Relaxed structures from a DFT study of these cases:
- pseudomorphic Al on Au(100)
- Al (Fm-3m)

They can include metastable forms and reference structures, such as a clean host or a free molecule. Learned potentials proposed many of the starting structures, and made any amorphous part.

Whole layers (AlAu9), relaxed in r2SCAN+rVV10 with the first 2 atoms held:
10
Lattice="2.8996 0 0 0 2.8996 0 0 0 38.4" pbc="T T F"
Au 0 0 2
Au 1.45 1.45 4.05
Au 0 0 6.099
Au 1.45 1.45 8.152
Au 0 0 10.205
Au 1.45 1.45 12.258
Au 0 0 14.306
Au 1.45 1.45 16.36
Au 0 0 18.503
Al 1.45 1.45 20.309

Whole layers (AlAu9), relaxed in PBEsol with the first 2 atoms held:
10
Lattice="2.8872 0 0 0 2.8872 0 0 0 38.236" pbc="T T F"
Au 0 0 1.991
Au 1.444 1.444 4.033
Au 0 0 6.072
Au 1.444 1.444 8.116
Au 0 0 10.16
Au 1.444 1.444 12.205
Au 0 0 14.244
Au 1.444 1.444 16.289
Au 0 0 18.411
Al 1.444 1.444 20.229

Whole layers (AlAu9), relaxed in rev-vdW-DF2 with the first 2 atoms held:
10
Lattice="2.9225 0 0 0 2.9225 0 0 0 38.7026" pbc="T T F"
Au 0 0 2.016
Au 1.461 1.461 4.082
Au 0 0 6.147
Au 1.461 1.461 8.216
Au 0 0 10.285
Au 1.461 1.461 12.355
Au 0 0 14.42
Au 1.461 1.461 16.491
Au 0 0 18.65
Al 1.461 1.461 20.482

Whole layers (AlAu9), relaxed in RPBE with the first 2 atoms held:
10
Lattice="2.9686 0 0 0 2.9686 0 0 0 39.3132" pbc="T T F"
Au 0 0 2.048
Au 1.484 1.484 4.147
Au 0 0 6.244
Au 1.484 1.484 8.347
Au 0 0 10.451
Au 1.484 1.484 12.555
Au 0 0 14.653
Au 1.484 1.484 16.756
Au 0 0 18.963
Al 1.484 1.484 20.78

Whole layers (Al2Au9), relaxed in r2SCAN+rVV10 with the first 2 atoms held:
11
Lattice="2.8996 0 0 0 2.8996 0 0 0 38.4" pbc="T T F"
Au 0 0 2
Au 1.45 1.45 4.05
Au 0 0 6.099
Au 1.45 1.45 8.153
Au 0 0 10.206
Au 1.45 1.45 12.258
Au 0 0 14.308
Au 1.45 1.45 16.359
Au 0 0 18.506
Al 1.45 1.45 20.259
Al 0 0 22.249

Whole layers (Al2Au9), relaxed in PBEsol with the first 2 atoms held:
11
Lattice="2.8872 0 0 0 2.8872 0 0 0 38.236" pbc="T T F"
Au 0 0 1.991
Au 1.444 1.444 4.033
Au 0 0 6.071
Au 1.444 1.444 8.114
Au 0 0 10.158
Au 1.444 1.444 12.201
Au 0 0 14.242
Au 1.444 1.444 16.285
Au 0 0 18.417
Al 1.444 1.444 20.176
Al 0 0 22.196

Whole layers (Al2Au9), relaxed in rev-vdW-DF2 with the first 2 atoms held:
11
Lattice="2.9225 0 0 0 2.9225 0 0 0 38.7026" pbc="T T F"
Au 0 0 2.016
Au 1.461 1.461 4.082
Au 0 0 6.146
Au 1.461 1.461 8.215
Au 0 0 10.284
Au 1.461 1.461 12.352
Au 0 0 14.418
Au 1.461 1.461 16.486
Au 2.922 2.922 18.65
Al 1.461 1.461 20.403
Al 0 0 22.443

Whole layers (Al2Au9), relaxed in RPBE with the first 2 atoms held:
11
Lattice="2.9686 0 0 0 2.9686 0 0 0 39.3132" pbc="T T F"
Au 0 0 2.048
Au 1.484 1.484 4.147
Au 0 0 6.242
Au 1.484 1.484 8.346
Au 0 0 10.448
Au 1.484 1.484 12.549
Au 0 0 14.649
Au 1.484 1.484 16.748
Au 0 0 18.955
Al 1.484 1.484 20.707
Al 0 0 22.735

Whole layers (Al3Au9), relaxed in r2SCAN+rVV10 with the first 2 atoms held:
12
Lattice="2.8996 0 0 0 2.8996 0 0 0 38.4" pbc="T T F"
Au 0 0 2
Au 1.45 1.45 4.05
Au 0 0 6.1
Au 1.449 1.449 8.155
Au 2.899 2.899 10.208
Au 1.449 1.449 12.261
Au 2.898 2.898 14.314
Au 1.448 1.448 16.365
Au 2.897 2.897 18.516
Al 1.447 1.447 20.282
Al 2.897 2.897 22.256
Al 1.447 1.447 24.241

Whole layers (Al3Au9), relaxed in PBEsol with the first 2 atoms held:
12
Lattice="2.8872 0 0 0 2.8872 0 0 0 38.236" pbc="T T F"
Au 0 0 1.991
Au 1.444 1.444 4.033
Au 2.886 2.886 6.072
Au 1.442 1.442 8.115
Au 2.885 2.885 10.158
Au 1.44 1.44 12.203
Au 2.884 2.884 14.245
Au 1.44 1.44 16.289
Au 2.883 2.883 18.425
Al 1.44 1.44 20.191
Al 2.884 2.884 22.208
Al 1.44 1.44 24.246

Whole layers (Al3Au9), relaxed in rev-vdW-DF2 with the first 2 atoms held:
12
Lattice="2.9225 0 0 0 2.9225 0 0 0 38.7026" pbc="T T F"
Au 0 0 2.016
Au 1.461 1.461 4.082
Au 0.001 0.001 6.146
Au 1.464 1.464 8.216
Au 0.004 0.004 10.284
Au 1.466 1.466 12.354
Au 0.006 0.006 14.422
Au 1.468 1.468 16.491
Au 0.008 0.008 18.66
Al 1.469 1.469 20.428
Al 0.008 0.008 22.447
Al 1.47 1.47 24.504

Whole layers (Al3Au9), relaxed in RPBE with the first 2 atoms held:
12
Lattice="2.9686 0 0 0 2.9686 0 0 0 39.3132" pbc="T T F"
Au 0 0 2.048
Au 1.484 1.484 4.147
Au 0 0 6.241
Au 1.484 1.484 8.343
Au 2.968 2.968 10.444
Au 1.484 1.484 12.545
Au 2.968 2.968 14.645
Au 1.483 1.483 16.743
Au 2.968 2.968 18.955
Al 1.483 1.483 20.73
Al 2.968 2.968 22.727
Al 1.483 1.483 24.743

Whole layers (AlAu9), relaxed in r2SCAN+rVV10 with the first 2 atoms held:
10
Lattice="2.8996 0 0 0 2.8996 0 0 0 38.4" pbc="T T F"
Au 0 0 2
Au 1.45 1.45 4.05
Au 0 0 6.099
Au 1.45 1.45 8.153
Au 0 0 10.203
Au 1.45 1.45 12.257
Au 0 0 14.31
Au 1.45 1.45 16.461
Al 0 0 18.162
Au 1.45 1.45 19.839

Whole layers (AlAu9), relaxed in PBEsol with the first 2 atoms held:
10
Lattice="2.8872 0 0 0 2.8872 0 0 0 38.236" pbc="T T F"
Au 0 0 1.991
Au 1.444 1.444 4.033
Au 0 0 6.072
Au 1.444 1.444 8.117
Au 0 0 10.159
Au 1.444 1.444 12.206
Au 0 0 14.251
Au 1.444 1.444 16.39
Al 0 0 18.097
Au 1.444 1.444 19.783

Whole layers (AlAu9), relaxed in rev-vdW-DF2 with the first 2 atoms held:
10
Lattice="2.9225 0 0 0 2.9225 0 0 0 38.7026" pbc="T T F"
Au 0 0 2.016
Au 1.461 1.461 4.082
Au 0 0 6.147
Au 1.461 1.461 8.218
Au 0 0 10.285
Au 1.461 1.461 12.356
Au 0 0 14.425
Au 1.461 1.461 16.595
Al 0 0 18.299
Au 1.461 1.461 19.988

Whole layers (AlAu9), relaxed in RPBE with the first 2 atoms held:
10
Lattice="2.9686 0 0 0 2.9686 0 0 0 39.3132" pbc="T T F"
Au 0 0 2.048
Au 1.484 1.484 4.147
Au 0 0 6.245
Au 1.484 1.484 8.35
Au 0 0 10.451
Au 1.484 1.484 12.556
Au 0 0 14.657
Au 1.484 1.484 16.869
Al 0 0 18.581
Au 1.484 1.484 20.274
